Relaxed crystal structures

Bi25FeO39 (P1), relaxed in r2SCAN+U:
{"group": "P1", "cell": {"a": 8.887, "b": 8.921, "c": 14.414, "alpha": 90.49, "beta": 90.36, "gamma": 109.79}, "sites": [["Bi", "1a", 0, 0, 0], ["Bi", "1a", -0.01, 0.3261, 0.5183], ["Bi", "1a", 0.0308, 0.6729, 0.6738], ["Bi", "1a", 0.0937, 0.623, 0.9246], ["Bi", "1a", 0.1634, 0.8282, 0.1888], ["Bi", "1a", 0.2047, 0.1939, 0.3291], ["Bi", "1a", 0.2453, 0.0738, 0.5764], ["Bi", "1a", 0.2569, 0.7327, 0.4355], ["Bi", "1a", 0.2846, 0.4204, 0.7581], ["Bi", "1a", 0.3454, 0.046, 0.8391], ["Bi", "1a", 0.3504, 0.3796, 0.0089], ["Bi", "1a", 0.4433, 0.5926, 0.2379], ["Bi", "1a", 0.49, 0.828, 0.6708], ["Bi", "1a", 0.4946, 0.4812, 0.5019], ["Bi", "1a", 0.5026, 0.8368, 0.0179], ["Bi", "1a", 0.541, 0.185, 0.1676], ["Bi", "1a", 0.5926, 0.12, 0.4165], ["Bi", "1a", 0.6538, 0.3269, 0.6891], ["Bi", "1a", 0.7099, 0.6761, 0.851], ["Bi", "1a", 0.7538, 0.2558, 0.9381], ["Bi", "1a", 0.798, 0.929, 0.2475], ["Bi", "1a", 0.8203, 0.866, 0.51], ["Bi", "1a", 0.843, 0.5467, 0.3376], ["Bi", "1a", 0.9153, 0.0823, 0.7454], ["Bi", "1a", 0.9971, 0.359, 0.1577], ["Fe", "1a", 0.7666, 0.6034, 0.0903], ["O", "1a", 0.0087, 0.1048, 0.2117], ["O", "1a", 0.0164, 0.6071, 0.4571], ["O", "1a", 0.0899, 0.316, 0.033], ["O", "1a", 0.1557, 1.0016, 0.7071], ["O", "1a", 0.1839, 0.6657, 0.7817], ["O", "1a", 0.1971, 0.1483, 0.9043], ["O", "1a", 0.2109, 0.6628, 0.2732], ["O", "1a", 0.2584, 0.7218, 0.5933], ["O", "1a", 0.2652, 0.8315, 0.9737], ["O", "1a", 0.2743, 0.3145, 0.593], ["O", "1a", 0.293, 0.3559, 0.2216], ["O", "1a", 0.3096, 0.0343, 0.2795], ["O", "1a", 0.3198, 0.5276, 0.4203], ["O", "1a", 0.3323, 0.5265, 0.9018], ["O", "1a", 0.3862, 0.6044, 0.0928], ["O", "1a", 0.4486, 0.2848, 0.4048], ["O", "1a", 0.4567, 0.2937, 0.7885], ["O", "1a", 0.4763, 0.9263, 0.1482], ["O", "1a", 0.4805, 0.0977, 0.6043], ["O", "1a", 0.4895, 0.5904, 0.7091], ["O", "1a", 0.5197, 0.1104, 0.9624], ["O", "1a", 0.5748, 0.8015, 0.5374], ["O", "1a", 0.651, 0.5063, 0.1972], ["O", "1a", 0.663, 0.502, 0.9809], ["O", "1a", 0.69, 0.6428, 0.4049], ["O", "1a", 0.6877, 0.1816, 0.2803], ["O", "1a", 0.702, 0.1604, 0.7724], ["O", "1a", 0.7574, 0.3284, 0.4715], ["O", "1a", 0.7688, 0.2242, 0.0928], ["O", "1a", 0.7829, 0.8214, 0.0948], ["O", "1a", 0.7698, 0.8494, 0.7226], ["O", "1a", 0.8127, 0.529, 0.7836], ["O", "1a", 0.825, 0.0414, 0.9188], ["O", "1a", 0.8197, 0.0204, 0.4035], ["O", "1a", 0.8832, 0.098, 0.5926], ["O", "1a", 0.9568, 0.7928, 0.9043], ["O", "1a", 0.9577, 0.7945, 0.2856], ["O", "1a", 0.9657, 0.419, 0.6476], ["O", "1a", 0.9758, 0.5903, 0.099]]}

FeNbO4 (P21/c), relaxed in r2SCAN+U:
{"group": "P2_1/c", "cell": {"a": 6.073, "b": 4.702, "c": 5.612, "beta": 123.15}, "sites": [["Fe", "2a", 0, 0, 0], ["Nb", "2b", 0.5, 0, 0], ["O", "4e", 0.1594, 0.3057, 0.3023], ["O", "4e", 0.6464, 0.2994, 0.3053]]}

FeTaO4 (P21/c), relaxed in r2SCAN+U:
{"group": "P2_1/c", "cell": {"a": 6.084, "b": 4.699, "c": 5.602, "beta": 123.14}, "sites": [["Fe", "2a", 0, 0, 0], ["Ta", "2b", 0.5, 0, 0], ["O", "4e", 0.1592, 0.3061, 0.3024], ["O", "4e", 0.6449, 0.2981, 0.3044]]}

FeNbO4 (Pbcn), relaxed in r2SCAN+U:
{"group": "Pbcn", "cell": {"a": 4.624, "b": 5.667, "c": 10.145}, "sites": [["Nb", "4a", 0, 0, 0], ["Fe", "4c", 0, 0.6965, 0.25], ["O", "8d", 0.2767, 0.2366, 0.0796], ["O", "8d", 0.7222, 0.4849, 0.1636]]}

FeNbO4 (Pbcn), relaxed in r2SCAN+U:
{"group": "Pbcn", "cell": {"a": 4.696, "b": 5.652, "c": 10.011}, "sites": [["Fe", "4a", 0, 0, 0], ["Nb", "4c", 0, 0.6576, 0.25], ["O", "8d", 0.287, 0.2314, 0.0869], ["O", "8d", 0.7274, 0.4622, 0.1687]]}

FeNbO4 (Pmmn), relaxed in r2SCAN+U:
{"group": "Pmmn", "origin": 1, "cell": {"a": 6.618, "b": 6.631, "c": 6.094}, "sites": [["Fe", "2a", 0, 0, 0.7545], ["Nb", "2a", 0, 0, 0.2668], ["Fe", "2b", 0, 0.5, 0.5028], ["Nb", "2b", 0, 0.5, 0.0141], ["O", "4e", 0, 0.1977, 0.4957], ["O", "4e", 0, 0.1979, 0.0066], ["O", "4f", 0.3017, 0, 0.7542], ["O", "4f", 0.3025, 0, 0.243]]}

FeNbO4 (P-421m), relaxed in r2SCAN+U:
{"group": "P-42_1m", "cell": {"a": 4.68, "c": 6.1}, "sites": [["Fe", "2c", 0, 0.5, 0.1282], ["Nb", "2c", 0, 0.5, 0.6409], ["O", "4e", 0.3022, 0.8022, 0.1292], ["O", "4e", 0.3015, 0.8015, 0.6183]]}

FeNbO4 (P-421m), relaxed in r2SCANh:
{"group": "P-42_1m", "cell": {"a": 4.662, "c": 6.072}, "sites": [["Fe", "2c", 0, 0.5, 0.1276], ["Nb", "2c", 0, 0.5, 0.6412], ["O", "4e", 0.302, 0.802, 0.1288], ["O", "4e", 0.3016, 0.8016, 0.6188]]}

FeNbO4 (P21212), relaxed in r2SCAN+U:
{"group": "P2_12_12", "cell": {"a": 5.029, "b": 4.645, "c": 5.647}, "sites": [["Nb", "2a", 0, 0, 0.8971], ["Fe", "2b", 0, 0.5, 0.4282], ["O", "4c", 0.1706, 0.2661, 0.1268], ["O", "4c", 0.1689, 0.2242, 0.6366]]}

FeNbO4 (P212121), relaxed in r2SCAN+U:
{"group": "P2_12_12_1", "cell": {"a": 4.647, "b": 5.032, "c": 11.299}, "sites": [["Fe", "4a", 0.2416, 0.0009, 0.286], ["Nb", "4a", 0.2309, 0.4977, 0.9484], ["O", "4a", 0.0145, 0.1693, 0.9372], ["O", "4a", 0.0175, 0.1716, 0.4361], ["O", "4a", 0.0246, 0.6678, 0.8179], ["O", "4a", 0.0269, 0.6702, 0.3185]]}

FeNbO4 (P2/c), relaxed in r2SCAN+U:
{"group": "P2/c", "cell": {"a": 4.668, "b": 5.631, "c": 4.994, "beta": 90.55}, "sites": [["Fe", "2e", 0, 0.1695, 0.25], ["Nb", "2f", 0.5, 0.684, 0.25], ["O", "4g", 0.2314, 0.1153, 0.917], ["O", "4g", 0.275, 0.3872, 0.4237]]}
